Relaxed structures from a DFT study of the (10-14)[1-210] symmetric tilt grain boundary in hcp Os

They can include metastable forms and reference structures, such as a clean host or a free molecule. Learned potentials proposed many of the starting structures, and made any amorphous part.

One form of the boundary (Os52), relaxed in r2SCAN:
{"group": "Pmn2_1", "cell": {"a": 2.738, "b": 10.421, "c": 26.085}, "sites": [["Os", "2a", 0, 0.0502, 0.8109], ["Os", "2a", 0, 0.0763, 0.6434], ["Os", "2a", 0, 0.0768, 0.0803], ["Os", "2a", 0, 0.1318, 0.1794], ["Os", "2a", 0, 0.1319, 0.5447], ["Os", "2a", 0, 0.1429, 0.276], ["Os", "2a", 0, 0.2508, 0.9279], ["Os", "2a", 0, 0.3003, 0.693], ["Os", "2a", 0, 0.3003, 0.031], ["Os", "2a", 0, 0.3249, 0.4183], ["Os", "2a", 0, 0.3761, 0.3139], ["Os", "2a", 0, 0.4262, 0.7763], ["Os", "2a", 0, 0.4734, 0.8792], ["Os", "2a", 0, 0.4919, 0.1593], ["Os", "2a", 0, 0.4943, 0.5713], ["Os", "2a", 0, 0.5458, 0.4687], ["Os", "2a", 0, 0.6595, 0.0069], ["Os", "2a", 0, 0.6699, 0.7231], ["Os", "2a", 0, 0.7141, 0.1066], ["Os", "2a", 0, 0.7161, 0.6197], ["Os", "2a", 0, 0.7341, 0.3381], ["Os", "2a", 0, 0.8311, 0.8593], ["Os", "2a", 0, 0.8858, 0.9572], ["Os", "2a", 0, 0.8924, 0.229], ["Os", "2a", 0, 0.904, 0.4935], ["Os", "2a", 0, 0.958, 0.3965]]}

One form of the boundary (Os52), relaxed in r2SCAN:
{"group": "Pmma", "cell": {"a": 26.192, "b": 2.738, "c": 10.421}, "sites": [["Os", "2e", 0.25, 0, 0.1234], ["Os", "2f", 0.25, 0.5, 0.546], ["Os", "4i", 0.0247, 0, 0.885], ["Os", "4i", 0.0511, 0, 0.5253], ["Os", "4i", 0.0997, 0, 0.3026], ["Os", "4i", 0.1212, 0, 0.9413], ["Os", "4i", 0.1772, 0, 0.7183], ["Os", "4i", 0.2003, 0, 0.3577], ["Os", "4j", 0.0112, 0.5, 0.3205], ["Os", "4j", 0.0622, 0.5, 0.0971], ["Os", "4j", 0.0898, 0.5, 0.7303], ["Os", "4j", 0.1403, 0.5, 0.5092], ["Os", "4j", 0.1619, 0.5, 0.1508], ["Os", "4j", 0.204, 0.5, 0.9247]]}

One form of the boundary (Os52), relaxed in r2SCAN:
{"group": "Pmc2_1", "cell": {"a": 2.738, "b": 10.421, "c": 25.946}, "sites": [["Os", "2a", 0, 0.0583, 0.4546], ["Os", "2a", 0, 0.0812, 0.7113], ["Os", "2a", 0, 0.1134, 0.8077], ["Os", "2a", 0, 0.1146, 0.3547], ["Os", "2a", 0, 0.1353, 0.0776], ["Os", "2a", 0, 0.1644, 0.1798], ["Os", "2a", 0, 0.2429, 0.6267], ["Os", "2a", 0, 0.2842, 0.5114], ["Os", "2a", 0, 0.3057, 0.9293], ["Os", "2a", 0, 0.359, 0.0317], ["Os", "2a", 0, 0.472, 0.3817], ["Os", "2a", 0, 0.4726, 0.6695], ["Os", "2a", 0, 0.4782, 0.7786], ["Os", "2b", 0.5, 0.0251, 0.6322], ["Os", "2b", 0.5, 0.0816, 0.5395], ["Os", "2b", 0.5, 0.0926, 0.2654], ["Os", "2b", 0.5, 0.0975, 0.8928], ["Os", "2b", 0.5, 0.151, 0.9919], ["Os", "2b", 0.5, 0.2648, 0.421], ["Os", "2b", 0.5, 0.2958, 0.7257], ["Os", "2b", 0.5, 0.3182, 0.8403], ["Os", "2b", 0.5, 0.321, 0.3209], ["Os", "2b", 0.5, 0.3306, 0.1195], ["Os", "2b", 0.5, 0.3541, 0.2211], ["Os", "2b", 0.5, 0.4364, 0.578], ["Os", "2b", 0.5, 0.4876, 0.4702]]}

The cleaved cell (Os52), relaxed in r2SCAN with forces of up to 0.10 eV/Å left:
52
Lattice="2.738 0 0 0 10.4212 0 0 0 39.0851" pbc="T T F"
Os 0.686 1.511 7.106
Os 2.055 5.981 7.418
Os 2.055 9.909 8.003
Os 0.686 3.941 8.271
Os 0.686 7.69 8.847
Os 2.055 1.753 9.257
Os 2.055 5.486 9.903
Os 0.686 9.995 10.24
Os 0.686 3.352 10.882
Os 2.055 7.83 11.166
Os 2.055 1.189 11.861
Os 0.686 5.68 12.22
Os 0.686 9.434 12.822
Os 2.055 3.544 13.193
Os 2.055 7.304 13.836
Os 0.686 1.371 14.162
Os 0.686 5.16 14.88
Os 2.055 9.629 15.103
Os 2.055 2.98 15.787
Os 0.686 7.468 16.137
Os 0.686 0.796 16.746
Os 2.055 5.297 17.17
Os 2.055 9.049 17.693
Os 0.686 3.127 18.03
Os 0.686 6.98 18.838
Os 2.055 1.125 18.986
Os 0.686 4.426 20.237
Os 2.055 8.933 20.215
Os 0.686 0.522 21.127
Os 2.055 6.492 21.198
Os 2.055 2.772 21.854
Os 0.686 8.664 22.393
Os 0.686 4.932 22.921
Os 2.055 0.439 23.366
Os 2.055 7.037 23.921
Os 0.686 2.615 24.191
Os 0.686 9.232 24.953
Os 2.055 4.74 25.228
Os 2.055 0.99 25.912
Os 0.686 6.876 26.241
Os 0.686 3.124 26.865
Os 2.055 9.046 27.23
Os 2.055 5.278 27.9
Os 0.686 0.794 28.211
Os 0.686 7.432 28.837
Os 2.055 2.931 29.17
Os 2.055 9.615 29.83
Os 0.686 5.131 30.226
Os 0.686 1.382 30.814
Os 2.055 7.346 31.077
Os 2.055 3.43 31.657
Os 0.686 9.367 31.979

The cleaved cell (Os52), relaxed in r2SCAN:
52
Lattice="2.738 0 0 0 10.4212 0 0 0 39.0851" pbc="T T F"
Os 0.673 8.159 6.967
Os 0.673 1.546 7.6
Os 2.042 6.108 7.876
Os 2.042 9.89 8.371
Os 0.673 3.923 8.751
Os 0.673 7.646 9.451
Os 2.042 1.764 9.754
Os 2.042 5.5 10.418
Os 0.674 9.999 10.713
Os 0.674 3.356 11.375
Os 2.043 7.828 11.708
Os 2.043 1.182 12.347
Os 0.674 5.682 12.736
Os 0.675 9.463 13.339
Os 2.044 3.542 13.684
Os 2.044 7.305 14.352
Os 0.675 1.389 14.659
Os 0.677 5.166 15.396
Os 2.046 9.631 15.604
Os 2.044 2.984 16.293
Os 0.677 7.47 16.648
Os 0.679 0.804 17.228
Os 2.047 5.304 17.691
Os 2.047 9.062 18.194
Os 0.676 3.133 18.553
Os 0.686 7.009 19.345
Os 2.05 1.117 19.467
Os 0.7 4.474 20.716
Os 2.062 8.974 20.715
Os 0.691 0.564 21.623
Os 2.066 6.537 21.706
Os 2.066 2.814 22.333
Os 0.696 8.707 22.893
Os 0.697 4.968 23.398
Os 2.064 0.483 23.856
Os 2.066 7.08 24.42
Os 0.697 2.65 24.677
Os 0.697 9.267 25.463
Os 2.067 4.776 25.707
Os 2.067 1.029 26.397
Os 0.698 6.915 26.736
Os 0.698 3.156 27.364
Os 2.068 9.098 27.745
Os 2.068 5.32 28.363
Os 0.699 0.814 28.694
Os 0.699 7.495 29.335
Os 2.068 2.967 29.637
Os 2.068 9.663 30.378
Os 0.7 5.208 30.708
Os 0.699 1.431 31.221
Os 2.068 7.283 31.49
Os 2.069 3.488 32.118
